Relaxed structures from a DFT study of CC(C)O adsorbed on Mo(110)

They can include metastable forms and reference structures, such as a clean host or a free molecule. Learned potentials proposed many of the starting structures, and made any amorphous part.

A slab (C3Mo64O), relaxed in rev-vdW-DF2 with the first 32 atoms held:
68
Lattice="10.9074 0 0 -3.6358 10.2836 0 0 0 22.5" pbc="T T F"
Mo 0 0 6
Mo 2.727 0 6
Mo 5.454 0 6
Mo 8.181 0 6
Mo -0.909 2.571 6
Mo 1.818 2.571 6
Mo 4.545 2.571 6
Mo 7.272 2.571 6
Mo -1.818 5.142 6
Mo 0.909 5.142 6
Mo 3.636 5.142 6
Mo 6.363 5.142 6
Mo -2.727 7.713 6
Mo 0 7.713 6
Mo 2.727 7.713 6
Mo 5.454 7.713 6
Mo 0.909 1.285 8.226
Mo 3.636 1.285 8.226
Mo 6.363 1.285 8.226
Mo 9.089 1.285 8.226
Mo 0 3.856 8.226
Mo 2.727 3.856 8.226
Mo 5.454 3.856 8.226
Mo 8.181 3.856 8.226
Mo -0.909 6.427 8.226
Mo 1.818 6.427 8.226
Mo 4.545 6.427 8.226
Mo 7.272 6.427 8.226
Mo -1.818 8.998 8.226
Mo 0.909 8.998 8.226
Mo 3.636 8.998 8.226
Mo 6.363 8.998 8.226
Mo -0.903 2.573 10.436
Mo 1.807 2.582 10.45
Mo 0.005 7.689 10.442
Mo -0.908 10.232 10.432
Mo 7.269 10.281 10.448
Mo 4.559 2.582 10.49
Mo 7.276 2.578 10.465
Mo -1.814 5.139 10.472
Mo 0.911 5.147 10.459
Mo 3.643 5.141 10.49
Mo 6.373 5.145 10.459
Mo 2.71 7.718 10.486
Mo 5.45 7.71 10.463
Mo 8.173 7.7 10.47
Mo 1.806 10.269 10.486
Mo 4.549 10.28 10.453
Mo 3.494 1.308 12.548
Mo 0.854 1.296 12.576
Mo 9.144 1.274 12.609
Mo 0.018 3.86 12.616
Mo 8.229 3.875 12.561
Mo 4.566 6.386 12.609
Mo 7.264 6.413 12.595
Mo -0.857 6.461 12.607
Mo 1.811 6.49 12.625
Mo -1.79 8.985 12.556
Mo 3.706 8.991 12.603
Mo 6.369 8.986 12.608
Mo 6.55 1.243 12.687
Mo 2.639 3.915 12.718
Mo 5.397 3.864 12.758
Mo 0.947 9.118 12.788
C 4.894 0.48 14.003
C 3.859 2.827 13.987
C 4.898 1.889 14.343
O 6.166 2.498 14.356

A slab (C3Mo64O), relaxed in rev-vdW-DF2 with the first 32 atoms held:
68
Lattice="10.9074 0 0 -3.6358 10.2836 0 0 0 22.5" pbc="T T F"
Mo 0 0 6
Mo 2.727 0 6
Mo 5.454 0 6
Mo 8.181 0 6
Mo -0.909 2.571 6
Mo 1.818 2.571 6
Mo 4.545 2.571 6
Mo 7.272 2.571 6
Mo -1.818 5.142 6
Mo 0.909 5.142 6
Mo 3.636 5.142 6
Mo 6.363 5.142 6
Mo -2.727 7.713 6
Mo 0 7.713 6
Mo 2.727 7.713 6
Mo 5.454 7.713 6
Mo 0.909 1.285 8.226
Mo 3.636 1.285 8.226
Mo 6.363 1.285 8.226
Mo 9.089 1.285 8.226
Mo 0 3.856 8.226
Mo 2.727 3.856 8.226
Mo 5.454 3.856 8.226
Mo 8.181 3.856 8.226
Mo -0.909 6.427 8.226
Mo 1.818 6.427 8.226
Mo 4.545 6.427 8.226
Mo 7.272 6.427 8.226
Mo -1.818 8.998 8.226
Mo 0.909 8.998 8.226
Mo 3.636 8.998 8.226
Mo 6.363 8.998 8.226
Mo 4.576 2.594 10.441
Mo 7.304 2.596 10.425
Mo -0.028 7.693 10.444
Mo 8.15 7.683 10.423
Mo 5.451 0.012 10.465
Mo 8.173 0.01 10.487
Mo -0.885 2.556 10.477
Mo 1.831 2.562 10.477
Mo -1.811 5.135 10.468
Mo 0.912 5.136 10.46
Mo 6.357 5.147 10.467
Mo 3.631 5.15 10.46
Mo 2.712 7.724 10.48
Mo 5.431 7.726 10.475
Mo -3.626 10.273 10.487
Mo -0.908 10.272 10.458
Mo 9.11 1.272 12.614
Mo 3.647 1.362 12.62
Mo 0.034 3.825 12.61
Mo 8.177 3.837 12.586
Mo 2.713 3.876 12.608
Mo 5.467 3.854 12.576
Mo -0.916 6.428 12.58
Mo 1.826 6.421 12.608
Mo 7.276 6.438 12.583
Mo 4.514 6.453 12.611
Mo 0.892 8.957 12.635
Mo 6.342 9.006 12.615
Mo 0.926 1.277 12.684
Mo 6.386 1.295 12.678
Mo -1.849 8.967 12.664
Mo 3.641 8.99 12.673
C 5.205 0.237 13.935
C -0.741 10.121 13.908
C 4.038 0.048 14.872
O 4.021 0.07 16.091

A slab (C3Mo64O), relaxed in rev-vdW-DF2 with the first 32 atoms held:
68
Lattice="10.9074 0 0 -3.6358 10.2836 0 0 0 22.5" pbc="T T F"
Mo 0 0 6
Mo 2.727 0 6
Mo 5.454 0 6
Mo 8.181 0 6
Mo -0.909 2.571 6
Mo 1.818 2.571 6
Mo 4.545 2.571 6
Mo 7.272 2.571 6
Mo -1.818 5.142 6
Mo 0.909 5.142 6
Mo 3.636 5.142 6
Mo 6.363 5.142 6
Mo -2.727 7.713 6
Mo 0 7.713 6
Mo 2.727 7.713 6
Mo 5.454 7.713 6
Mo 0.909 1.285 8.226
Mo 3.636 1.285 8.226
Mo 6.363 1.285 8.226
Mo 9.089 1.285 8.226
Mo 0 3.856 8.226
Mo 2.727 3.856 8.226
Mo 5.454 3.856 8.226
Mo 8.181 3.856 8.226
Mo -0.909 6.427 8.226
Mo 1.818 6.427 8.226
Mo 4.545 6.427 8.226
Mo 7.272 6.427 8.226
Mo -1.818 8.998 8.226
Mo 0.909 8.998 8.226
Mo 3.636 8.998 8.226
Mo 6.363 8.998 8.226
Mo 0.017 0.025 10.439
Mo 2.712 0.011 10.449
Mo 1.8 2.547 10.439
Mo 3.593 5.093 10.41
Mo 6.389 5.123 10.436
Mo 5.485 7.769 10.41
Mo 8.208 0 10.482
Mo 4.53 2.572 10.486
Mo 7.269 2.561 10.466
Mo 9.995 2.573 10.48
Mo -1.809 5.147 10.466
Mo 0.918 5.116 10.482
Mo -2.732 7.727 10.486
Mo 0.012 7.704 10.484
Mo 2.744 7.701 10.493
Mo 1.83 10.275 10.484
Mo 4.676 6.334 12.4
Mo 9.101 1.218 12.597
Mo 0.918 1.279 12.62
Mo 3.618 1.326 12.605
Mo 6.357 1.288 12.598
Mo 5.514 3.808 12.648
Mo 0.067 3.868 12.597
Mo 8.144 3.882 12.607
Mo -0.913 6.432 12.598
Mo 7.338 6.387 12.648
Mo -1.861 9.001 12.605
Mo 0.823 9.059 12.612
Mo 2.775 3.968 12.752
Mo 1.818 6.453 12.755
Mo 6.273 8.916 12.752
Mo 3.612 8.99 12.755
O 2.107 8.151 13.858
C 3.539 5.53 14.066
C 5.055 7.674 14.066
C 4.293 6.605 14.459

A slab (C3Mo64O), relaxed in rev-vdW-DF2 with the first 32 atoms held:
68
Lattice="10.9074 0 0 -3.6358 10.2836 0 0 0 22.5" pbc="T T F"
Mo 0 0 6
Mo 2.727 0 6
Mo 5.454 0 6
Mo 8.181 0 6
Mo -0.909 2.571 6
Mo 1.818 2.571 6
Mo 4.545 2.571 6
Mo 7.272 2.571 6
Mo -1.818 5.142 6
Mo 0.909 5.142 6
Mo 3.636 5.142 6
Mo 6.363 5.142 6
Mo -2.727 7.713 6
Mo 0 7.713 6
Mo 2.727 7.713 6
Mo 5.454 7.713 6
Mo 0.909 1.285 8.226
Mo 3.636 1.285 8.226
Mo 6.363 1.285 8.226
Mo 9.089 1.285 8.226
Mo 0 3.856 8.226
Mo 2.727 3.856 8.226
Mo 5.454 3.856 8.226
Mo 8.181 3.856 8.226
Mo -0.909 6.427 8.226
Mo 1.818 6.427 8.226
Mo 4.545 6.427 8.226
Mo 7.272 6.427 8.226
Mo -1.818 8.998 8.226
Mo 0.909 8.998 8.226
Mo 3.636 8.998 8.226
Mo 6.363 8.998 8.226
Mo 6.334 5.097 10.419
Mo -2.694 7.755 10.419
Mo 0.013 0.001 10.483
Mo 2.745 0.016 10.453
Mo 5.447 0.005 10.473
Mo 8.17 0.006 10.462
Mo 4.535 2.549 10.453
Mo 1.826 2.566 10.452
Mo 7.241 2.574 10.472
Mo 9.984 2.568 10.477
Mo -1.789 5.121 10.462
Mo 3.64 5.13 10.483
Mo 0.907 5.156 10.477
Mo -0.013 7.74 10.472
Mo 2.718 7.72 10.462
Mo 5.46 7.709 10.467
Mo 7.348 6.373 12.404
Mo 0.908 1.263 12.592
Mo 3.634 1.286 12.613
Mo 9.055 1.292 12.597
Mo 6.355 1.359 12.616
Mo 0.109 3.779 12.622
Mo 2.747 3.865 12.592
Mo 1.8 6.458 12.597
Mo 0.837 8.981 12.616
Mo 3.623 9.008 12.61
Mo 8.231 3.855 12.732
Mo 5.547 3.976 12.742
Mo -0.891 6.38 12.732
Mo 4.462 6.509 12.67
Mo -1.9 8.871 12.742
Mo 6.258 9.049 12.67
O -1.224 4.722 13.862
C 6.011 5.701 14.011
C 7.536 7.858 14.011
C 6.621 6.887 14.343
